Relaxed structures from a DFT study of these cases:
- a 2-atom Cu cluster on Mo(110)
- a single Cu adatom on Mo(110)
- a 3-atom Cu cluster on Mo(110)
- a 4-atom Cu cluster on Mo(110)
- a 5-atom Cu cluster on Mo(110)
- a 6-atom Cu cluster on Mo(110)

They can include metastable forms and reference structures, such as a clean host or a free molecule. Learned potentials proposed many of the starting structures, and made any amorphous part.

A slab (Cu4Mo96), relaxed in RPBE with the first 48 atoms held:
100
Lattice="10.9981 -7.7769 0 7.3321 10.3691 0 0 0 25.4533" pbc="T T F"
Mo 7.332 -5.185 2.02
Mo 10.081 -5.185 2.02
Mo 3.667 -2.592 2.02
Mo 6.416 -2.592 2.02
Mo 9.165 -2.592 2.02
Mo 11.915 -2.592 2.02
Mo 0 0 2.02
Mo 2.749 0 2.02
Mo 5.499 0 2.02
Mo 8.248 0 2.02
Mo 10.998 0 2.02
Mo 13.748 0 2.02
Mo 1.833 2.592 2.02
Mo 4.583 2.592 2.02
Mo 7.332 2.592 2.02
Mo 10.081 2.592 2.02
Mo 12.832 2.592 2.02
Mo 15.581 2.592 2.02
Mo 3.667 5.185 2.02
Mo 6.416 5.185 2.02
Mo 9.165 5.185 2.02
Mo 11.915 5.185 2.02
Mo 5.499 7.777 2.02
Mo 8.248 7.777 2.02
Mo 9.165 -6.481 4.265
Mo 5.499 -3.889 4.265
Mo 8.248 -3.889 4.265
Mo 10.998 -3.889 4.265
Mo 1.833 -1.296 4.265
Mo 4.583 -1.296 4.265
Mo 7.332 -1.296 4.265
Mo 10.081 -1.296 4.265
Mo 12.832 -1.296 4.265
Mo 0.916 1.296 4.265
Mo 3.667 1.296 4.265
Mo 6.416 1.296 4.265
Mo 9.165 1.296 4.265
Mo 11.915 1.296 4.265
Mo 14.664 1.296 4.265
Mo 2.749 3.889 4.265
Mo 5.499 3.889 4.265
Mo 8.248 3.889 4.265
Mo 10.998 3.889 4.265
Mo 13.748 3.889 4.265
Mo 4.583 6.48 4.265
Mo 7.332 6.48 4.265
Mo 10.081 6.48 4.265
Mo 6.416 9.073 4.265
Mo 7.333 -5.186 6.526
Mo 10.074 -5.196 6.505
Mo 3.667 -2.587 6.52
Mo 6.423 -2.594 6.529
Mo 9.162 -2.59 6.512
Mo 11.923 -2.582 6.505
Mo 14.669 -2.578 6.508
Mo 2.745 0.002 6.52
Mo 5.491 0.005 6.529
Mo 8.253 -0.007 6.529
Mo 11 -0.001 6.526
Mo 13.755 0.012 6.495
Mo 1.842 2.586 6.519
Mo 4.579 2.596 6.52
Mo 7.327 2.59 6.52
Mo 10.08 2.59 6.521
Mo 12.828 2.594 6.514
Mo 15.571 2.582 6.495
Mo 18.319 2.583 6.508
Mo 6.419 5.184 6.519
Mo 9.167 5.183 6.517
Mo 11.915 5.186 6.521
Mo 5.499 7.777 6.512
Mo 8.25 7.774 6.519
Mo 10.96 -3.861 8.63
Mo 14.665 1.295 8.643
Mo 5.507 -3.888 8.665
Mo 8.263 -3.906 8.713
Mo 1.84 -1.298 8.672
Mo 4.567 -1.276 8.664
Mo 7.348 -1.307 8.664
Mo 10.103 -1.304 8.713
Mo 12.839 -1.275 8.689
Mo 15.571 -1.292 8.657
Mo 0.883 1.234 8.688
Mo 3.622 1.328 8.735
Mo 6.392 1.305 8.664
Mo 9.168 1.29 8.665
Mo 11.913 1.289 8.668
Mo 17.406 1.303 8.657
Mo 2.797 3.941 8.689
Mo 5.504 3.883 8.672
Mo 8.251 3.885 8.666
Mo 10.988 3.896 8.658
Mo 13.755 3.893 8.669
Mo 16.48 3.874 8.689
Mo 7.341 6.475 8.661
Mo 10.086 6.48 8.666
Cu 10.335 -5.232 10.716
Cu 12.045 -2.815 10.716
Cu 1.945 2.513 10.702
Cu 11.667 -4.361 12.581

A slab (Cu4Mo96), relaxed in PBEsol with the first 48 atoms held:
100
Lattice="10.8412 -7.6659 0 7.2275 10.2212 0 0 0 25.0901" pbc="T T F"
Mo 7.227 -5.111 1.991
Mo 9.938 -5.111 1.991
Mo 3.614 -2.555 1.991
Mo 6.324 -2.555 1.991
Mo 9.034 -2.555 1.991
Mo 11.745 -2.555 1.991
Mo 0 0 1.991
Mo 2.71 0 1.991
Mo 5.42 0 1.991
Mo 8.13 0 1.991
Mo 10.841 0 1.991
Mo 13.552 0 1.991
Mo 1.807 2.555 1.991
Mo 4.517 2.555 1.991
Mo 7.227 2.555 1.991
Mo 9.937 2.555 1.991
Mo 12.649 2.555 1.991
Mo 15.359 2.555 1.991
Mo 3.614 5.111 1.991
Mo 6.324 5.111 1.991
Mo 9.035 5.111 1.991
Mo 11.745 5.111 1.991
Mo 5.42 7.666 1.991
Mo 8.13 7.666 1.991
Mo 9.034 -6.388 4.205
Mo 5.42 -3.833 4.205
Mo 8.13 -3.833 4.205
Mo 10.841 -3.833 4.205
Mo 1.807 -1.277 4.205
Mo 4.517 -1.277 4.205
Mo 7.227 -1.278 4.205
Mo 9.938 -1.278 4.205
Mo 12.649 -1.277 4.205
Mo 0.903 1.277 4.205
Mo 3.614 1.277 4.205
Mo 6.324 1.277 4.205
Mo 9.034 1.277 4.205
Mo 11.745 1.277 4.205
Mo 14.455 1.277 4.205
Mo 2.71 3.833 4.205
Mo 5.42 3.833 4.205
Mo 8.13 3.833 4.205
Mo 10.841 3.833 4.205
Mo 13.552 3.833 4.205
Mo 4.517 6.388 4.205
Mo 7.227 6.388 4.205
Mo 9.938 6.388 4.205
Mo 6.324 8.944 4.205
Mo 7.228 -5.109 6.427
Mo 9.933 -5.122 6.413
Mo 6.331 -2.557 6.433
Mo 9.033 -2.555 6.418
Mo 3.615 -2.549 6.423
Mo 11.754 -2.546 6.412
Mo 14.462 -2.542 6.407
Mo 2.706 0.004 6.426
Mo 5.413 0.005 6.432
Mo 8.134 -0.007 6.433
Mo 10.839 -0.001 6.427
Mo 13.558 0.011 6.398
Mo 1.815 2.549 6.424
Mo 15.35 2.546 6.398
Mo 18.058 2.544 6.408
Mo 4.512 2.557 6.426
Mo 7.221 2.551 6.423
Mo 9.934 2.553 6.422
Mo 12.643 2.558 6.419
Mo 6.327 5.108 6.421
Mo 9.036 5.109 6.42
Mo 11.746 5.114 6.423
Mo 5.421 7.665 6.415
Mo 8.134 7.663 6.42
Mo 5.429 -3.83 8.541
Mo 10.813 -3.812 8.514
Mo 4.501 -1.256 8.541
Mo 7.248 -1.291 8.54
Mo 15.359 -1.271 8.535
Mo 6.3 1.288 8.541
Mo 9.035 1.271 8.541
Mo 11.741 1.278 8.547
Mo 14.455 1.279 8.519
Mo 17.16 1.276 8.534
Mo 8.134 3.831 8.542
Mo 10.833 3.84 8.538
Mo 13.551 3.837 8.547
Mo 7.237 6.383 8.539
Mo 9.942 6.387 8.542
Mo 8.147 -3.856 8.591
Mo 9.966 -1.284 8.592
Mo 12.662 -1.236 8.559
Mo 0.86 1.198 8.562
Mo 3.565 1.313 8.61
Mo 5.432 3.833 8.552
Mo 16.228 3.807 8.56
Mo 2.771 3.901 8.562
Mo 9.04 8.934 8.552
Cu 10.134 -5.176 10.497
Cu 11.873 -2.717 10.497
Cu 1.834 2.537 10.477
Cu 11.4 -4.227 12.246

A slab (Cu5Mo96), relaxed in r2SCAN+rVV10 with the first 48 atoms held:
101
Lattice="10.8887 -7.6995 0 7.2591 10.266 0 0 0 25.2" pbc="T T F"
Mo 7.259 -5.133 2
Mo 9.981 -5.133 2
Mo 3.63 -2.566 2
Mo 6.352 -2.566 2
Mo 9.074 -2.566 2
Mo 11.796 -2.566 2
Mo 0 0 2
Mo 2.722 0 2
Mo 5.444 0 2
Mo 8.166 0 2
Mo 10.889 0 2
Mo 13.611 0 2
Mo 1.815 2.566 2
Mo 4.537 2.566 2
Mo 7.259 2.566 2
Mo 9.981 2.566 2
Mo 12.704 2.566 2
Mo 15.426 2.566 2
Mo 3.63 5.133 2
Mo 6.352 5.133 2
Mo 9.074 5.133 2
Mo 11.796 5.133 2
Mo 5.444 7.7 2
Mo 8.166 7.7 2
Mo 9.074 -6.416 4.223
Mo 5.444 -3.85 4.223
Mo 8.166 -3.85 4.223
Mo 10.889 -3.85 4.223
Mo 1.815 -1.283 4.223
Mo 4.537 -1.283 4.223
Mo 7.259 -1.283 4.223
Mo 9.981 -1.283 4.223
Mo 12.704 -1.283 4.223
Mo 0.907 1.283 4.223
Mo 3.63 1.283 4.223
Mo 6.352 1.283 4.223
Mo 9.074 1.283 4.223
Mo 11.796 1.283 4.223
Mo 14.518 1.283 4.223
Mo 2.722 3.85 4.223
Mo 5.444 3.85 4.223
Mo 8.166 3.85 4.223
Mo 10.889 3.85 4.223
Mo 13.611 3.85 4.223
Mo 4.537 6.416 4.223
Mo 7.259 6.416 4.223
Mo 9.981 6.416 4.223
Mo 6.352 8.983 4.223
Mo 7.266 -5.121 6.434
Mo 9.076 -2.558 6.445
Mo 11.799 -2.56 6.441
Mo 10.88 -0.004 6.441
Mo 13.604 -0.009 6.448
Mo 1.826 2.574 6.438
Mo 4.542 2.565 6.449
Mo 12.692 2.555 6.439
Mo 15.425 2.551 6.444
Mo 3.633 5.133 6.45
Mo 11.791 5.139 6.446
Mo 5.437 7.692 6.441
Mo 9.989 -5.12 6.455
Mo 3.628 -2.566 6.473
Mo 6.354 -2.572 6.463
Mo 0.004 -0.004 6.451
Mo 2.718 0 6.456
Mo 5.438 -0.006 6.457
Mo 8.161 -0.001 6.451
Mo 7.262 2.568 6.451
Mo 9.977 2.57 6.453
Mo 6.355 5.132 6.452
Mo 9.082 5.138 6.461
Mo 8.164 7.703 6.459
Mo 9.091 -6.413 8.59
Mo 5.485 -3.875 8.638
Mo 8.201 -3.797 8.642
Mo 10.919 -3.798 8.602
Mo 4.526 -1.286 8.592
Mo 7.255 -1.286 8.596
Mo 9.977 -1.282 8.581
Mo 12.697 -1.282 8.582
Mo 1.764 -1.243 8.643
Mo 14.482 1.216 8.624
Mo 3.641 1.278 8.598
Mo 6.346 1.284 8.585
Mo 9.061 1.287 8.591
Mo 11.757 1.265 8.602
Mo 0.981 1.353 8.614
Mo 5.455 3.843 8.589
Mo 10.89 3.838 8.626
Mo 2.736 3.854 8.579
Mo 8.172 3.851 8.589
Mo 13.563 3.859 8.555
Mo 4.539 6.409 8.588
Mo 7.259 6.415 8.595
Mo 9.988 6.42 8.591
Mo 6.304 8.909 8.625
Cu 10.771 -7.6 10.495
Cu 13.04 2.537 10.547
Cu 14.635 4.894 10.544
Cu 9.911 -5.224 10.56
Cu 15.538 2.567 10.578

A slab (Cu5Mo96), relaxed in r2SCAN+rVV10 with the first 48 atoms held:
101
Lattice="10.8887 -7.6995 0 7.2591 10.266 0 0 0 25.2" pbc="T T F"
Mo 7.259 -5.133 2
Mo 9.981 -5.133 2
Mo 3.63 -2.566 2
Mo 6.352 -2.566 2
Mo 9.074 -2.566 2
Mo 11.796 -2.566 2
Mo 0 0 2
Mo 2.722 0 2
Mo 5.444 0 2
Mo 8.166 0 2
Mo 10.889 0 2
Mo 13.611 0 2
Mo 1.815 2.566 2
Mo 4.537 2.566 2
Mo 7.259 2.566 2
Mo 9.981 2.566 2
Mo 12.704 2.566 2
Mo 15.426 2.566 2
Mo 3.63 5.133 2
Mo 6.352 5.133 2
Mo 9.074 5.133 2
Mo 11.796 5.133 2
Mo 5.444 7.7 2
Mo 8.166 7.7 2
Mo 9.074 -6.416 4.223
Mo 5.444 -3.85 4.223
Mo 8.166 -3.85 4.223
Mo 10.889 -3.85 4.223
Mo 1.815 -1.283 4.223
Mo 4.537 -1.283 4.223
Mo 7.259 -1.283 4.223
Mo 9.981 -1.283 4.223
Mo 12.704 -1.283 4.223
Mo 0.907 1.283 4.223
Mo 3.63 1.283 4.223
Mo 6.352 1.283 4.223
Mo 9.074 1.283 4.223
Mo 11.796 1.283 4.223
Mo 14.518 1.283 4.223
Mo 2.722 3.85 4.223
Mo 5.444 3.85 4.223
Mo 8.166 3.85 4.223
Mo 10.889 3.85 4.223
Mo 13.611 3.85 4.223
Mo 4.537 6.416 4.223
Mo 7.259 6.416 4.223
Mo 9.981 6.416 4.223
Mo 6.352 8.983 4.223
Mo 11.798 -2.555 6.438
Mo 10.883 0.002 6.449
Mo 13.605 0.004 6.443
Mo 4.547 2.572 6.438
Mo 7.263 2.562 6.449
Mo 12.7 2.571 6.449
Mo 15.416 2.562 6.438
Mo 3.637 5.144 6.422
Mo 6.357 5.129 6.444
Mo 9.079 5.131 6.449
Mo 5.437 7.689 6.422
Mo 8.165 7.688 6.438
Mo 7.266 -5.133 6.463
Mo 9.979 -5.131 6.454
Mo 3.627 -2.559 6.463
Mo 6.352 -2.567 6.479
Mo 9.077 -2.573 6.463
Mo 2.725 -0.002 6.453
Mo 5.437 0 6.463
Mo 8.159 -0.01 6.458
Mo 1.817 2.57 6.457
Mo 9.982 2.566 6.452
Mo 11.803 5.143 6.458
Mo 7.257 10.263 6.458
Mo 8.232 -3.897 8.649
Mo 5.449 -3.842 8.588
Mo 10.932 -3.783 8.627
Mo 7.252 -1.292 8.588
Mo 9.98 -1.28 8.595
Mo 12.699 -1.272 8.585
Mo 4.47 -1.238 8.649
Mo 0.908 1.282 8.604
Mo 3.678 1.346 8.627
Mo 6.355 1.284 8.596
Mo 9.072 1.28 8.584
Mo 11.786 1.289 8.587
Mo 14.505 1.283 8.585
Mo 5.455 3.849 8.585
Mo 8.176 3.842 8.586
Mo 13.606 3.849 8.595
Mo 16.283 3.787 8.627
Mo 2.769 3.915 8.569
Mo 10.889 3.851 8.584
Mo 4.536 6.416 8.553
Mo 7.264 6.405 8.585
Mo 9.981 6.411 8.596
Mo 6.304 8.916 8.569
Mo 9.031 8.915 8.627
Cu 1.873 2.647 10.519
Cu 7.202 10.184 10.519
Cu 10.22 -5.303 10.583
Cu 2.485 0.167 10.583
Cu 0.908 1.282 12.144

A slab (Cu5Mo96), relaxed in RPBE with the first 48 atoms held:
101
Lattice="10.9981 -7.7769 0 7.3321 10.3691 0 0 0 25.4533" pbc="T T F"
Mo 7.332 -5.185 2.02
Mo 10.081 -5.185 2.02
Mo 3.667 -2.592 2.02
Mo 6.416 -2.592 2.02
Mo 9.165 -2.592 2.02
Mo 11.915 -2.592 2.02
Mo 0 0 2.02
Mo 2.749 0 2.02
Mo 5.499 0 2.02
Mo 8.248 0 2.02
Mo 10.998 0 2.02
Mo 13.748 0 2.02
Mo 1.833 2.592 2.02
Mo 4.583 2.592 2.02
Mo 7.332 2.592 2.02
Mo 10.081 2.592 2.02
Mo 12.832 2.592 2.02
Mo 15.581 2.592 2.02
Mo 3.667 5.185 2.02
Mo 6.416 5.185 2.02
Mo 9.165 5.185 2.02
Mo 11.915 5.185 2.02
Mo 5.499 7.777 2.02
Mo 8.248 7.777 2.02
Mo 9.165 -6.481 4.265
Mo 5.499 -3.889 4.265
Mo 8.248 -3.889 4.265
Mo 10.998 -3.889 4.265
Mo 1.833 -1.296 4.265
Mo 4.583 -1.296 4.265
Mo 7.332 -1.296 4.265
Mo 10.081 -1.296 4.265
Mo 12.832 -1.296 4.265
Mo 0.916 1.296 4.265
Mo 3.667 1.296 4.265
Mo 6.416 1.296 4.265
Mo 9.165 1.296 4.265
Mo 11.915 1.296 4.265
Mo 14.664 1.296 4.265
Mo 2.749 3.889 4.265
Mo 5.499 3.889 4.265
Mo 8.248 3.889 4.265
Mo 10.998 3.889 4.265
Mo 13.748 3.889 4.265
Mo 4.583 6.48 4.265
Mo 7.332 6.48 4.265
Mo 10.081 6.48 4.265
Mo 6.416 9.073 4.265
Mo 7.342 -5.176 6.503
Mo 10.089 -5.174 6.522
Mo 6.419 -2.6 6.529
Mo 9.168 -2.584 6.508
Mo 11.918 -2.584 6.502
Mo 0.002 -0.003 6.519
Mo 2.744 0 6.521
Mo 5.492 -0.007 6.522
Mo 8.243 -0.001 6.515
Mo 10.988 -0.005 6.502
Mo 13.741 -0.008 6.511
Mo 16.489 -0.005 6.506
Mo 1.845 2.601 6.501
Mo 4.587 2.591 6.513
Mo 7.335 2.594 6.516
Mo 10.077 2.596 6.517
Mo 12.821 2.581 6.504
Mo 15.58 2.579 6.514
Mo 3.67 5.186 6.514
Mo 6.419 5.185 6.517
Mo 9.174 5.189 6.526
Mo 11.912 5.189 6.513
Mo 8.245 7.781 6.525
Mo 10.997 7.776 6.538
Mo 13.698 3.893 8.646
Mo 9.185 -6.474 8.692
Mo 5.538 -3.913 8.715
Mo 8.283 -3.837 8.722
Mo 11.029 -3.837 8.674
Mo 1.786 -1.258 8.719
Mo 4.572 -1.298 8.669
Mo 7.329 -1.3 8.673
Mo 10.078 -1.295 8.657
Mo 12.825 -1.294 8.656
Mo 14.625 1.231 8.705
Mo 3.678 1.292 8.675
Mo 6.41 1.297 8.662
Mo 9.152 1.299 8.667
Mo 11.874 1.277 8.674
Mo 0.991 1.365 8.694
Mo 2.763 3.894 8.655
Mo 5.509 3.882 8.665
Mo 8.253 3.89 8.667
Mo 10.996 3.876 8.703
Mo 4.583 6.475 8.665
Mo 7.33 6.481 8.672
Mo 10.088 6.483 8.667
Mo 6.37 9.003 8.709
Cu 10.929 -7.704 10.645
Cu 10.035 -5.253 10.711
Cu 13.13 2.549 10.693
Cu 15.698 2.567 10.733
Cu 14.755 4.97 10.696

A slab (Cu5Mo96), relaxed in PBEsol with the first 48 atoms held:
101
Lattice="10.8412 -7.6659 0 7.2275 10.2212 0 0 0 25.0901" pbc="T T F"
Mo 7.227 -5.111 1.991
Mo 9.938 -5.111 1.991
Mo 3.614 -2.555 1.991
Mo 6.324 -2.555 1.991
Mo 9.034 -2.555 1.991
Mo 11.745 -2.555 1.991
Mo 0 0 1.991
Mo 2.71 0 1.991
Mo 5.42 0 1.991
Mo 8.13 0 1.991
Mo 10.841 0 1.991
Mo 13.552 0 1.991
Mo 1.807 2.555 1.991
Mo 4.517 2.555 1.991
Mo 7.227 2.555 1.991
Mo 9.937 2.555 1.991
Mo 12.649 2.555 1.991
Mo 15.359 2.555 1.991
Mo 3.614 5.111 1.991
Mo 6.324 5.111 1.991
Mo 9.035 5.111 1.991
Mo 11.745 5.111 1.991
Mo 5.42 7.666 1.991
Mo 8.13 7.666 1.991
Mo 9.034 -6.388 4.205
Mo 5.42 -3.833 4.205
Mo 8.13 -3.833 4.205
Mo 10.841 -3.833 4.205
Mo 1.807 -1.277 4.205
Mo 4.517 -1.277 4.205
Mo 7.227 -1.278 4.205
Mo 9.938 -1.278 4.205
Mo 12.649 -1.277 4.205
Mo 0.903 1.277 4.205
Mo 3.614 1.277 4.205
Mo 6.324 1.277 4.205
Mo 9.034 1.277 4.205
Mo 11.745 1.277 4.205
Mo 14.455 1.277 4.205
Mo 2.71 3.833 4.205
Mo 5.42 3.833 4.205
Mo 8.13 3.833 4.205
Mo 10.841 3.833 4.205
Mo 13.552 3.833 4.205
Mo 4.517 6.388 4.205
Mo 7.227 6.388 4.205
Mo 9.938 6.388 4.205
Mo 6.324 8.944 4.205
Mo 7.237 -5.099 6.404
Mo 9.947 -5.097 6.423
Mo 3.612 -2.555 6.441
Mo 6.326 -2.562 6.433
Mo 9.036 -2.547 6.412
Mo 11.748 -2.548 6.407
Mo 0.003 -0.003 6.424
Mo 2.705 0 6.426
Mo 5.414 -0.007 6.424
Mo 8.125 -0.002 6.419
Mo 10.832 -0.004 6.408
Mo 13.544 -0.009 6.415
Mo 16.254 -0.007 6.409
Mo 12.636 2.543 6.406
Mo 15.357 2.54 6.411
Mo 1.818 2.564 6.405
Mo 4.521 2.553 6.417
Mo 7.23 2.557 6.419
Mo 9.934 2.559 6.421
Mo 3.617 5.112 6.418
Mo 6.328 5.111 6.42
Mo 9.043 5.115 6.428
Mo 11.741 5.117 6.417
Mo 8.129 7.67 6.429
Mo 9.051 -6.387 8.544
Mo 4.505 -1.281 8.546
Mo 9.934 -1.275 8.537
Mo 12.642 -1.275 8.535
Mo 6.318 1.278 8.539
Mo 9.021 1.281 8.545
Mo 2.725 3.838 8.533
Mo 5.431 3.827 8.541
Mo 8.137 3.835 8.544
Mo 13.503 3.84 8.507
Mo 4.519 6.379 8.543
Mo 9.946 6.392 8.544
Mo 5.463 -3.856 8.595
Mo 8.167 -3.78 8.599
Mo 10.871 -3.78 8.557
Mo 7.223 -1.279 8.551
Mo 1.754 -1.236 8.599
Mo 14.416 1.211 8.58
Mo 3.627 1.273 8.553
Mo 11.704 1.26 8.557
Mo 0.977 1.352 8.572
Mo 10.841 3.82 8.584
Mo 7.227 6.386 8.551
Mo 6.274 8.869 8.584
Cu 10.736 -7.571 10.446
Cu 9.876 -5.193 10.509
Cu 12.978 2.517 10.494
Cu 15.475 2.543 10.533
Cu 14.57 4.872 10.494

A slab (Cu5Mo96), relaxed in RPBE with the first 48 atoms held:
101
Lattice="10.9981 -7.7769 0 7.3321 10.3691 0 0 0 25.4533" pbc="T T F"
Mo 7.332 -5.185 2.02
Mo 10.081 -5.185 2.02
Mo 3.667 -2.592 2.02
Mo 6.416 -2.592 2.02
Mo 9.165 -2.592 2.02
Mo 11.915 -2.592 2.02
Mo 0 0 2.02
Mo 2.749 0 2.02
Mo 5.499 0 2.02
Mo 8.248 0 2.02
Mo 10.998 0 2.02
Mo 13.748 0 2.02
Mo 1.833 2.592 2.02
Mo 4.583 2.592 2.02
Mo 7.332 2.592 2.02
Mo 10.081 2.592 2.02
Mo 12.832 2.592 2.02
Mo 15.581 2.592 2.02
Mo 3.667 5.185 2.02
Mo 6.416 5.185 2.02
Mo 9.165 5.185 2.02
Mo 11.915 5.185 2.02
Mo 5.499 7.777 2.02
Mo 8.248 7.777 2.02
Mo 9.165 -6.481 4.265
Mo 5.499 -3.889 4.265
Mo 8.248 -3.889 4.265
Mo 10.998 -3.889 4.265
Mo 1.833 -1.296 4.265
Mo 4.583 -1.296 4.265
Mo 7.332 -1.296 4.265
Mo 10.081 -1.296 4.265
Mo 12.832 -1.296 4.265
Mo 0.916 1.296 4.265
Mo 3.667 1.296 4.265
Mo 6.416 1.296 4.265
Mo 9.165 1.296 4.265
Mo 11.915 1.296 4.265
Mo 14.664 1.296 4.265
Mo 2.749 3.889 4.265
Mo 5.499 3.889 4.265
Mo 8.248 3.889 4.265
Mo 10.998 3.889 4.265
Mo 13.748 3.889 4.265
Mo 4.583 6.48 4.265
Mo 7.332 6.48 4.265
Mo 10.081 6.48 4.265
Mo 6.416 9.073 4.265
Mo 7.34 -5.186 6.531
Mo 10.08 -5.184 6.523
Mo 3.662 -2.585 6.531
Mo 6.415 -2.592 6.543
Mo 9.169 -2.599 6.53
Mo 11.918 -2.581 6.502
Mo 2.751 -0.001 6.523
Mo 5.491 0.001 6.531
Mo 8.242 -0.009 6.523
Mo 10.994 0.002 6.516
Mo 13.742 0.004 6.509
Mo 1.836 2.596 6.52
Mo 4.592 2.599 6.502
Mo 7.335 2.589 6.515
Mo 10.082 2.592 6.516
Mo 12.828 2.596 6.516
Mo 15.571 2.585 6.502
Mo 3.675 5.197 6.484
Mo 6.421 5.18 6.509
Mo 9.169 5.182 6.515
Mo 11.921 5.194 6.523
Mo 5.49 7.764 6.484
Mo 8.245 7.766 6.502
Mo 7.329 10.365 6.52
Mo 2.788 3.944 8.648
Mo 4.582 6.481 8.629
Mo 6.377 9.018 8.648
Mo 5.505 -3.879 8.668
Mo 8.309 -3.931 8.729
Mo 11.036 -3.832 8.71
Mo 4.523 -1.254 8.73
Mo 7.326 -1.305 8.668
Mo 10.079 -1.298 8.672
Mo 12.828 -1.292 8.659
Mo 0.916 1.296 8.69
Mo 6.415 1.293 8.672
Mo 9.164 1.295 8.662
Mo 11.905 1.303 8.662
Mo 14.659 1.298 8.659
Mo 3.707 1.351 8.711
Mo 16.456 3.833 8.711
Mo 5.504 3.887 8.659
Mo 8.258 3.882 8.662
Mo 10.999 3.889 8.662
Mo 13.748 3.891 8.672
Mo 7.335 6.477 8.659
Mo 10.084 6.482 8.672
Mo 9.127 9.016 8.711
Cu 10.294 -5.335 10.746
Cu 2.538 0.15 10.746
Cu 1.897 2.683 10.685
Cu 7.268 10.278 10.685
Cu 0.916 1.296 12.404

A slab (Cu5Mo96), relaxed in PBEsol with the first 48 atoms held:
101
Lattice="10.8412 -7.6659 0 7.2275 10.2212 0 0 0 25.0901" pbc="T T F"
Mo 7.227 -5.111 1.991
Mo 9.938 -5.111 1.991
Mo 3.614 -2.555 1.991
Mo 6.324 -2.555 1.991
Mo 9.034 -2.555 1.991
Mo 11.745 -2.555 1.991
Mo 0 0 1.991
Mo 2.71 0 1.991
Mo 5.42 0 1.991
Mo 8.13 0 1.991
Mo 10.841 0 1.991
Mo 13.552 0 1.991
Mo 1.807 2.555 1.991
Mo 4.517 2.555 1.991
Mo 7.227 2.555 1.991
Mo 9.937 2.555 1.991
Mo 12.649 2.555 1.991
Mo 15.359 2.555 1.991
Mo 3.614 5.111 1.991
Mo 6.324 5.111 1.991
Mo 9.035 5.111 1.991
Mo 11.745 5.111 1.991
Mo 5.42 7.666 1.991
Mo 8.13 7.666 1.991
Mo 9.034 -6.388 4.205
Mo 5.42 -3.833 4.205
Mo 8.13 -3.833 4.205
Mo 10.841 -3.833 4.205
Mo 1.807 -1.277 4.205
Mo 4.517 -1.277 4.205
Mo 7.227 -1.278 4.205
Mo 9.938 -1.278 4.205
Mo 12.649 -1.277 4.205
Mo 0.903 1.277 4.205
Mo 3.614 1.277 4.205
Mo 6.324 1.277 4.205
Mo 9.034 1.277 4.205
Mo 11.745 1.277 4.205
Mo 14.455 1.277 4.205
Mo 2.71 3.833 4.205
Mo 5.42 3.833 4.205
Mo 8.13 3.833 4.205
Mo 10.841 3.833 4.205
Mo 13.552 3.833 4.205
Mo 4.517 6.388 4.205
Mo 7.227 6.388 4.205
Mo 9.938 6.388 4.205
Mo 6.324 8.944 4.205
Mo 7.235 -5.111 6.434
Mo 9.935 -5.109 6.428
Mo 6.324 -2.555 6.445
Mo 9.037 -2.563 6.434
Mo 3.611 -2.548 6.434
Mo 11.746 -2.544 6.405
Mo 2.713 -0.002 6.428
Mo 5.413 0 6.434
Mo 8.124 -0.01 6.425
Mo 10.835 0.001 6.419
Mo 13.545 0.004 6.414
Mo 1.811 2.561 6.423
Mo 4.527 2.561 6.405
Mo 7.231 2.55 6.419
Mo 9.938 2.555 6.418
Mo 12.645 2.56 6.419
Mo 15.348 2.55 6.405
Mo 3.622 5.123 6.388
Mo 6.33 5.106 6.414
Mo 9.04 5.109 6.419
Mo 11.752 5.12 6.425
Mo 5.412 7.654 6.388
Mo 8.129 7.654 6.405
Mo 7.223 10.215 6.423
Mo 5.428 -3.823 8.544
Mo 7.22 -1.288 8.544
Mo 12.643 -1.267 8.538
Mo 9.033 1.276 8.538
Mo 11.734 1.285 8.54
Mo 14.443 1.279 8.538
Mo 5.433 3.832 8.538
Mo 8.142 3.825 8.54
Mo 10.842 3.834 8.538
Mo 2.759 3.902 8.524
Mo 4.517 6.388 8.507
Mo 7.233 6.377 8.538
Mo 6.275 8.875 8.524
Mo 8.197 -3.88 8.609
Mo 10.887 -3.767 8.587
Mo 9.934 -1.276 8.551
Mo 4.451 -1.231 8.609
Mo 0.903 1.278 8.553
Mo 3.661 1.343 8.587
Mo 6.327 1.274 8.551
Mo 13.549 3.836 8.551
Mo 16.214 3.768 8.587
Mo 9.942 6.387 8.551
Mo 8.989 8.877 8.587
Cu 10.176 -5.279 10.533
Cu 2.473 0.168 10.533
Cu 1.869 2.642 10.471
Cu 7.166 10.134 10.471
Cu 0.904 1.278 12.104
